Relaxed structures from a DFT study of the Si vacancy at the C core of the basal 30° Shockley partial in SiC (P63mc)

They can include metastable forms and reference structures, such as a clean host or a free molecule. Learned potentials proposed many of the starting structures, and made any amorphous part.

The defect in the dipole's cell (C448Si447, charge +1, net moment 1 μB), relaxed in r2SCAN:
895
Lattice="19.1785 -20.1684 -0.681 18.2296 20.1684 0.7312 0 0 12.3107" pbc="T T T"
C 15.357 -0.327 0.048
C 19.05 -2.832 0.144
Si 20.817 -2.198 0.124
C 17.271 -17.956 0.201
Si 20.833 -17.332 0.213
C 20.897 -5.353 0.237
Si 19.105 -4.727 0.218
C 13.725 -2.847 0.237
C 24.432 -2.8 0.183
Si 15.48 -2.215 0.164
Si 26.209 -2.136 0.197
C 15.553 -15.431 0.288
C 20.89 -15.442 0.263
Si 19.113 -14.807 0.268
C 19.143 -12.912 0.294
C 24.501 -12.924 0.334
Si 15.585 -12.282 0.322
Si 20.926 -12.288 0.3
C 15.591 -10.395 0.318
C 20.934 -10.398 0.307
Si 17.368 -9.768 0.299
Si 22.716 -9.764 0.332
C 12.03 -7.871 0.337
C 17.358 -7.874 0.277
C 22.707 -7.863 0.322
Si 15.579 -7.252 0.286
Si 20.919 -7.244 0.283
C 15.554 -5.366 0.251
Si 13.775 -4.739 0.284
Si 24.474 -4.697 0.279
Si 10.178 -2.21 0.284
C 13.806 -12.897 0.359
C 10.258 -10.376 0.414
C 26.29 -10.406 0.4
Si 12.036 -9.759 0.363
Si 10.256 -7.254 0.389
Si 26.286 -7.214 0.401
C 10.248 -5.364 0.377
C 26.281 -5.302 0.363
Si 28.073 -9.771 0.468
C 28.068 -7.859 0.488
Si 8.477 -4.755 0.475
Si 29.894 -4.7 0.55
C 8.465 -2.868 0.52
C 31.673 -5.352 0.603
C 29.939 -2.802 0.608
Si 5.005 -2.214 0.644
C 3.228 -2.839 0.664
Si 31.752 -2.191 0.695
C 5.111 -0.32 0.742
C 31.88 -0.296 0.842
Si 3.334 0.314 0.78
Si 35.42 0.322 0.845
Si 30.142 0.346 0.913
Si 8.661 0.391 0.919
C 3.429 2.202 0.9
C 30.203 2.246 1.027
Si 7.036 2.831 1.014
Si 33.739 2.848 0.966
C 7.085 4.706 1.042
Si 5.297 5.349 0.994
C 8.849 2.212 1.145
Si 28.481 2.976 1.141
Si 32.018 5.38 1.069
Si 7.112 7.861 1.065
C 28.492 4.833 1.16
Si 10.711 5.317 1.183
Si 26.711 5.427 1.237
C 10.693 7.218 1.158
C 26.71 7.307 1.226
Si 12.478 7.854 1.227
Si 28.489 7.915 1.165
C 12.467 9.752 1.23
Si 24.929 10.413 1.215
C 24.934 12.301 1.201
C 24.999 2.256 1.314
C 12.502 4.692 1.29
C 23.183 4.757 1.32
Si 16.078 5.349 1.336
Si 21.406 5.376 1.342
C 16.052 7.244 1.294
C 21.386 7.269 1.309
Si 17.829 7.876 1.309
Si 23.157 7.903 1.281
C 17.818 9.765 1.296
C 23.153 9.785 1.26
Si 14.251 10.389 1.271
Si 19.597 10.4 1.292
C 14.254 12.289 1.289
C 19.603 12.294 1.297
Si 12.473 12.921 1.257
Si 17.826 12.915 1.31
Si 23.16 12.918 1.257
C 17.852 14.805 1.341
C 23.18 14.807 1.285
Si 16.079 15.438 1.343
Si 21.411 15.435 1.332
Si 25.073 0.355 1.435
C 14.346 2.194 1.431
C 19.704 2.217 1.424
Si 12.546 2.802 1.389
Si 17.918 2.837 1.424
Si 23.224 2.868 1.369
C 17.865 4.726 1.361
C 16.132 17.334 1.405
Si 17.921 17.964 1.422
C 23.342 -0.296 1.522
Si 19.801 0.322 1.523
C 18.004 19.859 1.504
C 12.616 -0.336 1.632
C 18.047 -0.32 1.554
Si 14.431 0.304 1.569
C 19.933 -17.959 1.736
Si 18.166 -17.327 1.749
C 16.387 -2.841 1.702
C 21.73 -2.822 1.687
Si 18.147 -2.208 1.667
Si 23.502 -2.18 1.685
C 18.217 -15.438 1.801
Si 16.446 -14.802 1.826
Si 21.788 -14.811 1.815
C 21.819 -12.915 1.839
Si 18.252 -12.287 1.837
C 18.26 -10.399 1.838
Si 20.039 -9.767 1.841
C 14.69 -7.871 1.834
C 20.03 -7.871 1.824
Si 18.247 -7.25 1.809
C 12.884 -5.36 1.838
C 18.223 -5.362 1.768
C 23.582 -5.336 1.82
Si 16.44 -4.735 1.772
Si 21.783 -4.718 1.771
C 27.207 -2.722 1.818
Si 12.813 -2.216 1.762
C 16.472 -12.909 1.853
Si 12.924 -12.268 1.907
Si 23.605 -12.291 1.868
C 12.927 -10.388 1.894
C 23.611 -10.397 1.881
Si 14.701 -9.764 1.859
Si 25.395 -9.761 1.929
C 9.365 -7.878 1.935
C 25.389 -7.851 1.93
Si 12.91 -7.252 1.865
Si 23.599 -7.231 1.866
Si 11.105 -4.726 1.902
Si 27.191 -4.656 1.909
C 11.039 -2.778 1.884
Si 9.367 -9.76 1.959
Si 7.591 -7.264 2.002
Si 28.966 -7.226 2.045
C 7.598 -5.383 2.021
C 28.975 -5.32 2.058
Si 5.834 -4.746 2.096
Si 7.64 -2.258 2.119
Si 29.051 -2.159 2.148
Si 32.58 -4.723 2.166
C 5.865 -2.849 2.163
C 32.632 -2.825 2.233
Si 2.348 -2.208 2.217
Si 34.43 -2.201 2.272
C 7.75 -0.361 2.294
C 2.429 -0.313 2.298
Si 0.668 0.319 2.323
Si 5.977 0.307 2.318
Si 27.635 0.553 2.348
C 34.521 -0.305 2.372
Si 32.761 0.331 2.407
C 29.274 -0.292 2.458
C 6.114 2.186 2.497
C 32.846 2.222 2.5
Si 4.332 2.83 2.464
C 4.391 4.718 2.514
Si 31.093 2.865 2.568
C 31.126 4.755 2.614
Si 8.002 5.325 2.607
C 8.009 7.227 2.614
C 27.62 2.373 2.704
Si 9.794 2.78 2.732
C 9.799 4.675 2.692
Si 29.371 5.425 2.691
C 29.377 7.304 2.696
Si 9.795 7.854 2.687
C 9.79 9.755 2.7
C 25.818 9.79 2.746
Si 25.852 2.922 2.823
C 25.829 4.797 2.795
Si 13.402 5.336 2.827
Si 24.056 5.402 2.842
C 13.377 7.233 2.783
C 24.045 7.289 2.817
Si 15.157 7.867 2.824
Si 20.495 7.887 2.846
Si 25.819 7.912 2.77
C 15.146 9.758 2.816
C 20.487 9.774 2.828
Si 11.572 10.391 2.761
Si 16.927 10.394 2.833
Si 22.264 10.407 2.803
C 11.571 12.298 2.782
C 16.932 12.291 2.845
C 22.27 12.298 2.8
Si 15.153 12.915 2.836
Si 20.495 12.917 2.835
C 11.61 2.15 2.92
C 22.356 2.232 2.927
Si 20.578 2.849 2.949
C 15.193 4.714 2.88
C 20.528 4.738 2.893
Si 18.747 5.362 2.893
C 18.721 7.256 2.854
C 15.178 14.807 2.867
C 20.518 14.805 2.866
Si 18.748 15.436 2.889
C 18.797 17.331 2.949
C 26.054 -0.245 2.989
Si 22.445 0.337 3.04
C 17.04 2.207 2.975
Si 15.248 2.826 2.956
C 15.392 -0.332 3.097
C 20.697 -0.31 3.082
Si 17.146 0.312 3.07
C 19.05 -2.833 3.22
Si 15.49 -2.22 3.225
Si 20.815 -2.198 3.203
C 17.271 -17.955 3.278
Si 20.832 -17.33 3.291
C 20.888 -15.441 3.342
Si 19.112 -14.807 3.346
C 15.562 -5.371 3.324
C 20.896 -5.353 3.316
Si 19.106 -4.728 3.295
C 13.736 -2.86 3.282
C 24.448 -2.788 3.259
Si 26.236 -2.117 3.281
Si 11.784 0.264 3.263
C 15.554 -15.431 3.365
C 13.807 -12.898 3.436
C 19.141 -12.912 3.372
C 24.501 -12.925 3.41
Si 15.586 -12.284 3.398
Si 20.925 -12.289 3.379
C 15.593 -10.399 3.392
C 20.933 -10.398 3.386
Si 12.037 -9.768 3.439
Si 17.37 -9.77 3.376
Si 22.715 -9.764 3.412
C 12.033 -7.885 3.414
C 17.362 -7.877 3.353
C 22.706 -7.864 3.401
Si 15.583 -7.258 3.362
Si 20.919 -7.244 3.362
C 26.283 -5.302 3.44
Si 13.783 -4.752 3.352
Si 24.48 -4.69 3.357
C 10.257 -10.38 3.491
C 26.29 -10.407 3.481
Si 28.073 -9.772 3.549
Si 10.255 -7.277 3.46
Si 26.286 -7.214 3.479
C 10.248 -5.402 3.454
C 28.069 -7.86 3.567
Si 8.476 -4.788 3.562
Si 29.893 -4.701 3.633
C 8.471 -2.913 3.624
Si 10.223 -2.305 3.554
C 31.672 -5.352 3.682
C 3.214 -2.844 3.741
C 29.936 -2.804 3.698
Si 4.986 -2.222 3.724
Si 31.747 -2.187 3.78
C 5.06 -0.326 3.817
C 31.86 -0.292 3.938
Si 3.312 0.314 3.855
Si 8.589 0.281 3.902
Si 35.422 0.322 3.922
Si 30.102 0.354 4.008
C 3.424 2.203 3.977
Si 33.74 2.848 4.044
C 10.214 -0.501 4.133
C 30.205 2.244 4.111
Si 7.032 2.81 4.08
C 7.082 4.696 4.115
Si 5.298 5.346 4.071
Si 32.019 5.379 4.146
Si 7.111 7.861 4.146
C 8.814 2.147 4.171
Si 28.475 2.932 4.228
C 28.487 4.809 4.242
C 10.694 7.213 4.238
Si 28.488 7.914 4.242
Si 10.708 5.307 4.255
Si 26.713 5.421 4.315
C 26.71 7.303 4.303
Si 12.477 7.853 4.309
C 12.467 9.751 4.31
C 23.151 9.782 4.336
Si 14.25 10.389 4.349
Si 24.928 10.406 4.293
C 24.93 12.289 4.28
Si 12.472 12.921 4.336
Si 23.158 12.911 4.335
C 24.998 2.265 4.388
Si 12.547 2.798 4.445
Si 23.225 2.869 4.444
C 12.506 4.688 4.358
C 17.865 4.725 4.441
C 23.183 4.758 4.397
Si 16.078 5.349 4.417
Si 21.406 5.376 4.419
C 16.052 7.244 4.374
C 21.385 7.268 4.386
Si 17.829 7.876 4.388
Si 23.155 7.901 4.358
C 17.819 9.765 4.374
Si 19.598 10.4 4.369
C 14.254 12.289 4.366
C 19.604 12.294 4.374
Si 17.827 12.914 4.388
C 17.853 14.805 4.419
C 23.173 14.795 4.363
Si 16.08 15.437 4.421
Si 21.406 15.431 4.41
Si 25.112 0.372 4.496
C 14.362 2.191 4.498
C 19.705 2.217 4.504
Si 17.919 2.836 4.505
C 16.133 17.333 4.482
Si 17.921 17.963 4.499
C 18.043 -0.319 4.635
C 23.361 -0.287 4.583
Si 14.543 0.297 4.635
Si 19.799 0.321 4.603
C 18.005 19.859 4.581
Si 18.147 -2.208 4.743
C 12.851 -0.37 4.696
C 19.935 -17.96 4.816
Si 18.167 -17.328 4.828
C 18.224 -5.363 4.845
Si 16.441 -4.738 4.848
Si 21.785 -4.716 4.847
C 16.388 -2.843 4.776
C 21.733 -2.819 4.762
Si 12.882 -2.265 4.832
Si 23.505 -2.173 4.758
C 18.217 -15.438 4.88
Si 16.446 -14.803 4.905
Si 21.79 -14.812 4.893
C 16.471 -12.909 4.931
C 21.819 -12.916 4.917
Si 18.252 -12.288 4.915
Si 23.608 -12.297 4.947
C 18.26 -10.401 4.917
Si 14.709 -9.775 4.936
Si 20.04 -9.768 4.92
C 14.708 -7.891 4.911
C 20.031 -7.872 4.902
Si 12.933 -7.287 4.94
Si 18.248 -7.252 4.887
Si 23.599 -7.232 4.943
C 12.931 -5.419 4.912
C 23.583 -5.336 4.895
C 27.198 -2.732 4.899
Si 12.925 -12.27 4.985
C 12.929 -10.391 4.973
C 23.612 -10.401 4.96
Si 9.367 -9.766 5.038
Si 25.396 -9.764 5.009
C 9.367 -7.885 5.016
C 25.389 -7.852 5.008
Si 11.16 -4.839 4.978
Si 27.189 -4.659 4.987
C 11.175 -3.009 4.956
Si 7.589 -7.279 5.082
Si 28.966 -7.228 5.124
C 7.589 -5.408 5.1
C 28.973 -5.325 5.137
Si 5.827 -4.761 5.173
Si 32.582 -4.725 5.243
C 5.84 -2.873 5.239
Si 7.598 -2.264 5.182
Si 29.022 -2.147 5.227
C 32.637 -2.829 5.309
Si 2.345 -2.21 5.298
Si 34.433 -2.201 5.349
C 7.602 -0.372 5.301
C 2.427 -0.315 5.384
C 34.528 -0.306 5.447
Si 0.667 0.318 5.405
Si 5.919 0.298 5.394
C 29.162 -0.261 5.519
Si 32.774 0.332 5.476
Si 4.333 2.829 5.542
C 6.103 2.179 5.573
C 32.85 2.223 5.578
Si 31.097 2.867 5.642
C 4.391 4.716 5.591
C 31.128 4.756 5.691
Si 8.005 5.301 5.679
C 8.01 7.21 5.69
C 27.592 2.376 5.778
Si 9.811 2.731 5.767
C 9.799 4.636 5.757
Si 29.372 5.426 5.761
C 29.377 7.305 5.771
Si 9.794 7.837 5.768
Si 25.818 7.911 5.848
C 9.789 9.744 5.781
C 25.817 9.788 5.826
Si 11.57 10.387 5.84
C 10.253 -0.523 5.869
Si 25.838 2.932 5.898
C 25.823 4.803 5.874
Si 13.393 5.317 5.908
Si 24.052 5.405 5.92
C 13.373 7.219 5.864
C 18.722 7.255 5.932
C 24.043 7.29 5.895
Si 15.154 7.862 5.903
Si 20.495 7.886 5.924
C 15.143 9.755 5.894
C 20.487 9.772 5.906
Si 16.926 10.392 5.911
Si 22.263 10.404 5.881
C 11.57 12.295 5.86
C 16.932 12.289 5.923
C 22.27 12.294 5.88
Si 15.152 12.913 5.915
Si 20.495 12.914 5.914
C 15.179 14.805 5.945
C 20.517 14.802 5.945
C 25.947 -0.283 6.045
C 11.646 2.138 5.967
C 22.36 2.232 6.005
Si 15.241 2.821 6.034
Si 20.58 2.849 6.028
C 15.19 4.709 5.961
C 20.529 4.738 5.971
Si 18.748 5.361 5.971
Si 18.747 15.435 5.968
C 18.794 17.33 6.028
Si 22.456 0.337 6.11
Si 27.59 0.557 6.141
C 17.038 2.206 6.056
C 15.414 -0.333 6.205
C 20.704 -0.31 6.159
Si 11.889 0.248 6.153
Si 17.157 0.312 6.167
C 19.05 -2.832 6.299
C 24.431 -2.8 6.338
Si 15.508 -2.222 6.312
Si 20.817 -2.198 6.28
C 17.27 -17.956 6.357
Si 20.838 -17.333 6.371
C 15.553 -15.431 6.444
C 20.892 -15.444 6.421
Si 19.115 -14.808 6.425
C 17.365 -7.88 6.433
Si 15.588 -7.263 6.44
Si 20.92 -7.245 6.44
C 15.571 -5.379 6.405
C 20.897 -5.354 6.393
Si 13.795 -4.767 6.429
Si 19.106 -4.728 6.373
Si 24.474 -4.697 6.435
C 13.767 -2.879 6.367
Si 10.261 -2.337 6.428
Si 26.208 -2.136 6.353
C 13.806 -12.898 6.516
C 19.143 -12.913 6.451
C 24.507 -12.939 6.488
Si 15.585 -12.286 6.478
Si 20.928 -12.292 6.457
C 15.594 -10.401 6.474
C 20.934 -10.401 6.465
Si 12.039 -9.771 6.519
Si 17.371 -9.772 6.455
Si 22.716 -9.767 6.49
C 12.038 -7.89 6.493
C 22.707 -7.865 6.479
Si 10.259 -7.289 6.547
C 10.258 -5.422 6.537
C 26.281 -5.302 6.519
C 10.257 -10.381 6.572
C 26.291 -10.416 6.559
Si 28.072 -9.776 6.626
C 28.067 -7.862 6.644
Si 26.286 -7.215 6.557
Si 8.49 -4.801 6.617
C 8.504 -2.938 6.645
Si 29.895 -4.7 6.705
Si 8.691 0.227 6.737
C 31.673 -5.354 6.759
C 3.213 -2.848 6.822
C 29.94 -2.802 6.763
Si 4.988 -2.23 6.804
Si 31.753 -2.192 6.851
C 5.055 -0.336 6.915
Si 3.313 0.31 6.947
C 31.88 -0.296 6.997
Si 35.418 0.322 7.002
Si 30.142 0.346 7.068
C 3.433 2.198 7.06
Si 7.064 2.764 7.146
Si 33.739 2.848 7.122
Si 5.31 5.326 7.146
C 8.861 2.067 7.233
C 30.203 2.245 7.182
C 7.099 4.66 7.191
Si 32.017 5.379 7.225
Si 7.116 7.846 7.224
Si 28.481 2.976 7.297
C 28.491 4.833 7.316
Si 10.691 5.245 7.342
C 10.685 7.174 7.322
Si 28.488 7.912 7.321
C 12.494 4.652 7.446
Si 26.711 5.426 7.393
C 26.709 7.305 7.382
Si 12.469 7.837 7.387
Si 23.156 7.901 7.437
C 12.462 9.74 7.387
C 23.152 9.783 7.416
Si 14.247 10.383 7.427
Si 19.597 10.399 7.448
Si 24.929 10.407 7.375
C 14.252 12.285 7.444
C 24.933 12.292 7.368
Si 12.472 12.919 7.413
Si 23.158 12.907 7.416
C 23.172 14.787 7.445
C 24.999 2.256 7.469
Si 12.525 2.75 7.522
Si 23.224 2.868 7.525
C 17.866 4.725 7.518
C 23.184 4.757 7.476
Si 16.079 5.347 7.494
Si 21.406 5.375 7.498
C 16.053 7.242 7.451
C 21.386 7.268 7.465
Si 17.83 7.875 7.465
C 17.818 9.764 7.452
C 19.604 12.293 7.453
Si 17.827 12.913 7.466
C 17.852 14.804 7.498
Si 16.079 15.437 7.499
Si 21.406 15.427 7.489
Si 25.073 0.355 7.591
C 14.345 2.178 7.58
C 19.706 2.217 7.582
Si 17.92 2.837 7.582
C 16.131 17.333 7.562
Si 17.919 17.963 7.579
C 12.735 -0.385 7.742
C 18.054 -0.32 7.721
C 23.341 -0.296 7.678
Si 14.485 0.289 7.714
Si 19.805 0.322 7.685
C 18.001 19.859 7.663
C 21.729 -2.822 7.843
Si 18.151 -2.209 7.827
Si 23.501 -2.181 7.841
C 19.934 -17.961 7.893
Si 18.167 -17.328 7.905
C 18.226 -5.363 7.925
Si 16.443 -4.738 7.929
Si 21.782 -4.718 7.927
C 16.392 -2.844 7.863
Si 12.867 -2.26 7.881
C 18.217 -15.439 7.957
Si 16.447 -14.803 7.983
Si 21.799 -14.821 7.97
C 16.472 -12.909 8.01
C 21.825 -12.923 7.995
Si 18.253 -12.289 7.993
Si 23.613 -12.306 8.024
C 18.261 -10.401 7.995
C 23.614 -10.407 8.038
Si 14.705 -9.769 8.015
Si 20.04 -9.768 7.998
C 14.699 -7.879 7.989
C 20.031 -7.872 7.98
Si 12.921 -7.265 8.018
Si 18.249 -7.252 7.966
Si 23.599 -7.232 8.022
C 12.908 -5.381 7.99
C 23.582 -5.336 7.976
Si 11.132 -4.766 8.048
C 11.115 -2.87 7.998
C 27.207 -2.722 7.973
Si 12.924 -12.269 8.065
C 12.928 -10.39 8.054
Si 9.367 -9.763 8.12
Si 25.396 -9.767 8.084
C 9.367 -7.882 8.101
C 25.389 -7.854 8.085
Si 27.191 -4.656 8.064
C 7.693 -0.484 8.113
Si 7.596 -7.261 8.166
Si 28.966 -7.228 8.2
C 7.607 -5.374 8.186
C 28.976 -5.321 8.213
Si 5.831 -4.761 8.249
Si 7.642 -2.304 8.199
Si 32.58 -4.724 8.321
C 5.861 -2.882 8.31
Si 29.051 -2.159 8.303
C 32.631 -2.826 8.389
Si 2.345 -2.212 8.376
Si 34.429 -2.201 8.428
Si 6.027 0.274 8.448
C 2.419 -0.316 8.464
C 34.52 -0.306 8.529
Si 0.664 0.318 8.485
Si 27.635 0.553 8.503
C 29.274 -0.292 8.613
Si 32.761 0.331 8.563
Si 4.36 2.809 8.621
C 6.158 2.146 8.658
C 32.845 2.222 8.656
Si 31.092 2.865 8.724
C 4.408 4.697 8.67
C 31.126 4.755 8.77
Si 8.013 5.264 8.76
Si 29.371 5.424 8.847
C 8.014 7.187 8.771
Si 9.792 7.832 8.84
C 27.62 2.373 8.86
Si 9.794 2.564 8.895
C 9.781 4.539 8.868
C 13.375 7.216 8.936
C 29.377 7.304 8.853
Si 25.819 7.911 8.927
C 9.787 9.74 8.854
C 25.818 9.788 8.906
Si 11.569 10.384 8.916
C 11.569 12.293 8.937
Si 25.853 2.922 8.979
C 15.19 4.706 9.034
C 20.528 4.738 9.049
C 25.829 4.797 8.951
Si 13.395 5.314 8.976
Si 18.747 5.361 9.049
Si 24.056 5.402 8.998
C 18.722 7.255 9.01
C 24.045 7.288 8.973
Si 15.155 7.86 8.978
Si 20.495 7.886 9.002
C 15.143 9.753 8.971
C 20.487 9.773 8.984
Si 16.925 10.392 8.989
Si 22.263 10.406 8.961
C 16.931 12.289 9
C 22.269 12.295 8.961
Si 15.151 12.912 8.992
Si 20.495 12.914 8.992
C 15.177 14.805 9.023
C 20.517 14.802 9.025
Si 18.747 15.434 9.046
C 26.054 -0.246 9.144
C 11.602 2.033 9.067
C 17.035 2.204 9.131
C 22.356 2.232 9.084
Si 15.239 2.818 9.107
Si 20.578 2.849 9.106
C 18.794 17.329 9.107
C 20.697 -0.31 9.242
Si 17.143 0.31 9.237
Si 22.445 0.337 9.198
C 15.387 -0.335 9.271
Si 11.766 0.094 9.268
C 17.271 -17.956 9.434
Si 20.839 -17.334 9.444
C 19.048 -2.833 9.382
C 24.448 -2.788 9.415
Si 15.49 -2.221 9.389
Si 20.815 -2.198 9.361
Si 26.236 -2.117 9.436
C 15.554 -15.431 9.521
C 20.893 -15.446 9.497
Si 19.115 -14.809 9.501
C 19.144 -12.914 9.528
Si 20.928 -12.292 9.533
C 20.934 -10.401 9.541
Si 17.369 -9.769 9.533
C 17.361 -7.876 9.51
Si 15.582 -7.255 9.518
Si 20.919 -7.245 9.518
C 15.561 -5.369 9.483
C 20.896 -5.354 9.472
Si 13.783 -4.746 9.51
Si 19.105 -4.728 9.453
Si 24.48 -4.691 9.512
C 13.734 -2.854 9.452
Si 10.321 -2.14 9.545
C 13.807 -12.897 9.593
C 24.514 -12.95 9.567
Si 15.585 -12.283 9.556
C 15.592 -10.397 9.552
C 26.291 -10.415 9.633
Si 12.037 -9.761 9.597
Si 22.715 -9.767 9.566
C 12.032 -7.874 9.571
C 22.706 -7.866 9.556
Si 10.256 -7.26 9.621
Si 26.286 -7.215 9.633
C 10.258 -5.374 9.611
C 26.283 -5.302 9.594
C 10.258 -10.376 9.65
Si 28.072 -9.775 9.7
C 28.068 -7.862 9.72
Si 8.506 -4.727 9.706
C 8.536 -2.786 9.748
C 31.672 -5.354 9.837
Si 29.893 -4.701 9.787
C 3.224 -2.843 9.896
C 29.935 -2.804 9.853
Si 5.002 -2.223 9.867
Si 31.747 -2.187 9.935
C 5.093 -0.33 9.96
Si 3.33 0.309 10.004
C 31.86 -0.292 10.093
Si 35.421 0.322 10.079
C 3.438 2.197 10.133
Si 30.101 0.354 10.164
Si 33.739 2.848 10.199
Si 5.32 5.31 10.227
C 30.205 2.243 10.266
Si 7.08 2.705 10.258
C 7.125 4.623 10.28
Si 32.019 5.379 10.302
Si 7.117 7.848 10.296
Si 28.475 2.932 10.384
C 28.487 4.809 10.398
Si 10.701 5.273 10.397
C 10.69 7.19 10.385
Si 28.488 7.916 10.399
C 24.933 12.297 10.441
C 8.932 1.867 10.546
C 24.999 2.265 10.543
C 12.497 4.659 10.501
Si 26.714 5.422 10.471
C 16.052 7.241 10.527
C 21.386 7.269 10.542
C 26.711 7.303 10.459
Si 12.473 7.842 10.458
Si 17.829 7.875 10.543
Si 23.156 7.902 10.514
C 12.464 9.744 10.463
C 17.818 9.764 10.529
C 23.153 9.784 10.494
Si 14.248 10.385 10.504
Si 19.597 10.399 10.525
Si 24.929 10.411 10.451
C 14.252 12.286 10.522
C 19.603 12.293 10.531
Si 12.472 12.92 10.49
Si 17.826 12.914 10.543
Si 23.159 12.913 10.495
C 23.176 14.798 10.526
Si 12.535 2.763 10.588
Si 23.225 2.869 10.6
C 17.864 4.724 10.595
C 23.183 4.758 10.553
Si 16.077 5.345 10.57
Si 21.407 5.376 10.575
C 17.852 14.804 10.576
Si 16.08 15.437 10.577
Si 21.409 15.431 10.566
C 16.132 17.333 10.639
C 23.362 -0.287 10.739
Si 25.113 0.372 10.651
C 14.348 2.185 10.651
C 19.702 2.216 10.66
Si 17.915 2.835 10.66
Si 17.92 17.963 10.656
C 18.003 19.859 10.741
C 12.739 -0.36 10.847
C 18.034 -0.32 10.799
Si 14.478 0.298 10.782
Si 19.794 0.321 10.763
C 16.377 -2.839 10.944
C 21.734 -2.82 10.918
Si 18.141 -2.208 10.905
Si 23.506 -2.173 10.914
C 19.937 -17.961 10.968
Si 18.167 -17.329 10.982
C 18.218 -15.439 11.034
Si 21.791 -14.812 11.046
Si 18.245 -7.25 11.043
C 18.22 -5.361 11.003
C 23.583 -5.336 11.05
Si 16.435 -4.734 11.008
Si 21.785 -4.716 11.003
Si 12.86 -2.237 11.002
Si 16.447 -14.802 11.06
C 16.472 -12.908 11.087
C 21.821 -12.916 11.072
Si 12.925 -12.266 11.141
Si 18.253 -12.288 11.07
Si 23.61 -12.3 11.098
C 12.927 -10.384 11.13
C 18.26 -10.399 11.072
C 23.613 -10.403 11.111
Si 14.703 -9.764 11.092
Si 20.039 -9.767 11.074
C 14.695 -7.874 11.067
C 20.029 -7.871 11.057
Si 12.918 -7.255 11.097
Si 23.599 -7.232 11.097
C 12.903 -5.37 11.071
Si 11.132 -4.745 11.127
Si 27.189 -4.659 11.142
C 11.111 -2.853 11.098
C 27.198 -2.732 11.054
C 8.922 0.409 11.127
Si 9.368 -9.754 11.195
Si 25.396 -9.764 11.16
C 9.368 -7.866 11.174
C 25.39 -7.852 11.161
Si 7.595 -7.25 11.232
C 7.606 -5.359 11.247
Si 28.966 -7.228 11.277
C 28.973 -5.324 11.291
Si 5.84 -4.736 11.324
Si 7.639 -2.213 11.325
Si 32.582 -4.725 11.398
C 5.873 -2.833 11.385
Si 29.022 -2.147 11.382
C 7.702 -0.274 11.433
C 32.636 -2.829 11.464
Si 2.353 -2.209 11.451
Si 34.432 -2.201 11.504
C 2.442 -0.313 11.536
Si 5.952 0.336 11.507
C 34.527 -0.306 11.603
Si 0.674 0.318 11.559
Si 32.773 0.332 11.632
C 29.162 -0.261 11.674
C 6.11 2.192 11.746
C 32.849 2.223 11.733
Si 4.332 2.834 11.699
C 4.395 4.716 11.748
Si 31.096 2.867 11.797
C 31.127 4.757 11.846
Si 8.009 5.306 11.837
C 8.01 7.213 11.845
C 27.592 2.376 11.933
C 9.805 4.667 11.927
Si 29.372 5.427 11.916
C 29.378 7.306 11.927
Si 9.796 7.843 11.913
C 9.789 9.747 11.93
Si 9.862 2.791 12.001
C 25.823 4.804 12.03
C 13.372 7.219 12.011
Si 25.82 7.914 12.003
C 15.143 9.754 12.048
C 25.82 9.793 11.981
Si 11.571 10.388 11.992
Si 22.263 10.407 12.038
C 11.57 12.295 12.015
C 22.269 12.297 12.037
Si 25.838 2.933 12.053
C 15.187 4.708 12.112
C 20.529 4.738 12.126
Si 13.393 5.316 12.053
Si 18.748 5.361 12.125
Si 24.053 5.406 12.075
C 18.722 7.256 12.087
C 24.045 7.292 12.05
Si 15.154 7.861 12.055
Si 20.496 7.887 12.079
C 20.487 9.773 12.062
Si 16.925 10.392 12.066
C 16.931 12.289 12.078
Si 15.152 12.913 12.069
Si 20.495 12.917 12.069
C 15.178 14.805 12.1
C 20.518 14.805 12.101
Si 18.749 15.436 12.123
C 10.023 -0.263 12.162
C 25.948 -0.283 12.201
C 11.661 2.191 12.154
C 17.03 2.206 12.21
C 22.36 2.232 12.16
Si 15.234 2.821 12.188
Si 20.579 2.849 12.182
C 18.8 17.332 12.183
C 20.705 -0.31 12.313
Si 11.79 0.317 12.309
Si 17.126 0.312 12.321
Si 22.457 0.337 12.265
Si 27.59 0.557 12.297
